Relaxed surfaces of Be4Se3Te (P3m1)

Miller indices refer to the conventional cell with roughly a = 3.7 Å, c = 24.6 Å. A slab's termination, or an adsorbate's site, needn't be the most stable one. Unless it was free, the lattice is the bulk crystal's, which may come from another functional.

A (11-20) slab (48 Be, 36 Se and 12 Te atoms), relaxed in r2SCAN+rVV10:
96
Lattice="6.4469 0 0 0 24.5299 0 0 0 23.5653" pbc="T T F"
Te 2.016 20.141 6.617
Te 4.407 23.571 6.584
Se 2.138 2.227 7.111
Se 4.315 17.023 7.147
Se 4.339 5.172 7.175
Se 2.125 8.121 7.192
Se 4.323 11.096 7.194
Se 2.117 14.064 7.178
Be 3.949 21.32 7.216
Be 2.499 0.144 7.343
Be 2.444 17.991 7.555
Be 3.996 3.131 7.666
Be 2.474 6.081 7.707
Be 3.98 9.055 7.714
Be 2.466 12.029 7.71
Be 3.971 14.995 7.7
Be 1.131 21.058 8.698
Be 5.313 24.395 8.721
Te 5.339 20.246 8.816
Te 1.088 23.505 8.815
Se 5.391 2.108 8.995
Be 1.103 2.855 8.977
Be 5.353 5.854 9.017
Be 1.107 8.835 9.023
Be 5.345 11.823 9.02
Be 1.102 14.82 8.996
Se 1.058 17.082 9.009
Be 5.337 17.778 8.953
Se 1.055 5.11 9.058
Se 5.402 8.103 9.07
Se 1.048 11.085 9.07
Se 5.399 14.074 9.065
Te 2.111 20.238 10.764
Be 4.314 21.105 10.818
Te 4.321 23.519 10.757
Be 2.119 24.404 10.829
Se 2.146 2.106 10.852
Be 4.301 2.83 10.877
Se 4.293 5.086 10.867
Be 2.15 5.837 10.897
Se 2.169 8.089 10.876
Be 4.307 8.844 10.899
Se 4.282 11.093 10.878
Be 2.142 11.844 10.895
Se 2.162 14.096 10.867
Be 4.308 14.839 10.893
Se 4.299 17.091 10.861
Be 2.144 17.793 10.864
Se 5.37 2.106 12.713
Be 1.078 2.83 12.688
Se 1.069 5.086 12.698
Be 5.373 5.837 12.669
Se 5.393 8.089 12.689
Be 1.084 8.844 12.666
Se 1.058 11.093 12.687
Be 5.366 11.844 12.671
Se 5.385 14.096 12.698
Be 1.084 14.839 12.673
Se 1.076 17.091 12.704
Be 5.367 17.793 12.701
Be 1.091 21.105 12.747
Be 5.343 24.404 12.736
Te 5.335 20.238 12.802
Te 1.098 23.519 12.808
Se 4.279 5.11 14.508
Be 2.13 5.854 14.548
Se 2.179 8.103 14.495
Be 4.33 8.835 14.543
Se 4.272 11.085 14.495
Be 2.121 11.823 14.545
Se 2.176 14.074 14.5
Se 2.168 2.108 14.57
Be 4.327 2.855 14.588
Be 4.325 14.82 14.57
Se 4.281 17.082 14.556
Be 2.113 17.778 14.612
Te 2.116 20.246 14.749
Te 4.312 23.505 14.75
Be 2.089 24.395 14.844
Be 4.354 21.058 14.867
Be 0.772 3.131 15.9
Be 5.697 6.081 15.858
Be 0.757 9.055 15.851
Be 5.689 12.029 15.855
Be 0.747 14.995 15.866
Be 5.668 17.991 16.01
Be 5.722 0.144 16.222
Be 0.726 21.32 16.35
Se 1.116 5.172 16.39
Se 5.348 8.121 16.374
Se 1.1 11.096 16.372
Se 5.34 14.064 16.387
Se 1.092 17.023 16.418
Se 5.361 2.227 16.454
Te 5.24 20.141 16.948
Te 1.183 23.571 16.981

A (10-10) slab (32 Be, 24 Se and 8 Te atoms), relaxed in r2SCAN+rVV10 with the first 32 atoms held:
64
Lattice="3.7221 0 0 0 24.5299 0 0 0 25.0048" pbc="T T F"
Se 0 2.208 10.353
Be 0 5.906 10.353
Se 0 8.147 10.353
Be 0 11.847 10.353
Se 0 14.089 10.353
Be 0 17.775 10.353
Te 0 20.221 10.353
Be 0 24.514 10.353
Be 1.861 2.935 11.428
Se 1.861 5.177 11.428
Be 1.861 8.877 11.428
Se 1.861 11.118 11.428
Be 1.861 14.818 11.428
Se 1.861 17.061 11.428
Be 1.861 21.151 11.428
Te 1.861 23.569 11.428
Se 1.861 2.208 13.577
Be 1.861 5.906 13.577
Se 1.861 8.147 13.577
Be 1.861 11.847 13.577
Se 1.861 14.089 13.577
Be 1.861 17.775 13.577
Te 1.861 20.221 13.577
Be 1.861 24.514 13.577
Be 0 2.935 14.651
Se 0 5.177 14.651
Be 0 8.877 14.651
Se 0 11.118 14.651
Be 0 14.818 14.651
Se 0 17.061 14.651
Be 0 21.151 14.651
Te 0 23.569 14.651
Te 1.861 20.22 6.72
Se 1.861 2.291 7.108
Se 1.861 8.201 7.129
Se 1.861 14.153 7.134
Be 1.861 0.238 7.469
Be 1.861 18.092 7.624
Be 1.861 6.199 7.709
Be 1.861 12.149 7.709
Be 0 20.97 8.009
Te 0 23.5 8.018
Be 0 2.866 8.184
Se 0 5.164 8.226
Be 0 8.814 8.196
Se 0 11.109 8.221
Be 0 14.772 8.198
Se 0 17.076 8.218
Se 0 2.15 16.784
Be 0 5.824 16.813
Se 0 8.12 16.783
Be 0 11.774 16.81
Se 0 14.065 16.779
Be 0 17.731 16.836
Te 0 20.265 16.985
Be 0 24.374 16.965
Be 1.861 3.193 17.301
Be 1.861 9.156 17.299
Be 1.861 15.099 17.296
Be 1.861 21.503 17.624
Se 1.861 5.2 17.871
Se 1.861 11.158 17.875
Se 1.861 17.098 17.881
Te 1.861 23.712 18.299

A (11-21) slab (48 Be, 36 Se and 12 Te atoms), relaxed in r2SCAN+rVV10 with the first 36 atoms held:
96
Lattice="6.4469 0 0 3.2234 24.6004 0 0 0 25.2093" pbc="T T F"
Se 4.298 16.731 10.602
Be 8.596 17.442 10.656
Te 8.596 19.881 10.841
Be 4.298 20.809 10.912
Te 4.298 23.22 11.095
Be 8.596 24.162 11.166
Se 5.372 1.779 11.334
Be 1.074 2.504 11.389
Se 1.074 4.739 11.559
Be 5.372 5.467 11.614
Se 5.372 7.702 11.784
Be 7.521 8.429 11.839
Se 7.521 10.664 12.009
Be 5.372 11.391 12.064
Se 5.372 13.626 12.233
Be 7.521 14.353 12.288
Se 7.521 16.59 12.458
Be 5.372 17.302 12.512
Te 5.372 19.74 12.697
Be 7.521 20.668 12.768
Te 7.521 23.079 12.95
Be 5.372 24.021 13.022
Se 2.149 1.638 13.19
Be 4.298 2.364 13.245
Se 4.298 4.599 13.415
Be 2.149 5.326 13.47
Se 2.149 7.561 13.64
Be 4.298 8.288 13.695
Se 4.298 10.523 13.864
Be 2.149 11.25 13.919
Se 2.149 13.485 14.089
Be 4.298 14.213 14.144
Se 4.298 16.449 14.314
Be 8.596 17.161 14.368
Te 8.596 19.599 14.553
Be 4.298 20.527 14.623
Te 8.433 20.243 6.586
Te 4.454 23.619 6.925
Be 3.849 21.321 7.261
Se 5.35 2.116 7.615
Be 5.727 0.006 7.716
Se 1.115 5.041 7.884
Se 5.345 7.986 8.111
Be 0.764 2.957 8.229
Se 7.553 10.948 8.335
Be 5.698 5.907 8.471
Se 5.341 13.902 8.548
Be 7.199 8.875 8.695
Be 7.655 20.865 8.708
Se 7.541 16.877 8.783
Te 5.345 20.116 8.819
Be 5.698 11.84 8.915
Be 7.181 14.825 9.144
Te 7.563 23.345 9.13
Be 5.335 24.218 9.103
Be 5.65 17.792 9.218
Se 2.163 1.87 9.505
Be 4.316 2.603 9.505
Se 4.276 4.86 9.755
Be 2.133 5.594 9.756
Se 2.175 7.834 9.984
Be 4.321 8.561 9.98
Se 4.276 10.795 10.207
Be 2.13 11.537 10.201
Se 2.171 13.763 10.429
Be 4.322 14.506 10.406
Te 4.3 22.933 14.911
Se 5.387 1.444 15.03
Be 8.515 23.776 15.047
Be 1.103 2.168 15.114
Se 1.047 4.438 15.229
Be 5.346 5.163 15.322
Se 5.398 7.426 15.462
Be 1.111 8.115 15.55
Se 7.493 10.383 15.689
Be 5.339 11.067 15.755
Se 5.425 13.294 15.872
Be 7.487 14.116 15.867
Se 7.427 16.331 16.103
Be 7.212 20.568 16.245
Be 5.228 17.171 16.251
Be 3.989 2.328 16.44
Be 5.721 23.909 16.498
Be 2.47 5.279 16.644
Te 5.194 19.517 16.758
Se 2.138 1.374 16.92
Be 3.965 8.256 16.874
Se 4.33 4.334 17.102
Be 2.47 11.229 17.055
Te 7.647 22.749 17.108
Se 2.122 7.285 17.33
Be 4.178 14.099 17.392
Be 2.383 15.631 17.497
Se 4.302 10.281 17.556
Se 2.156 13.329 17.771
Se 4.337 16.094 18.063
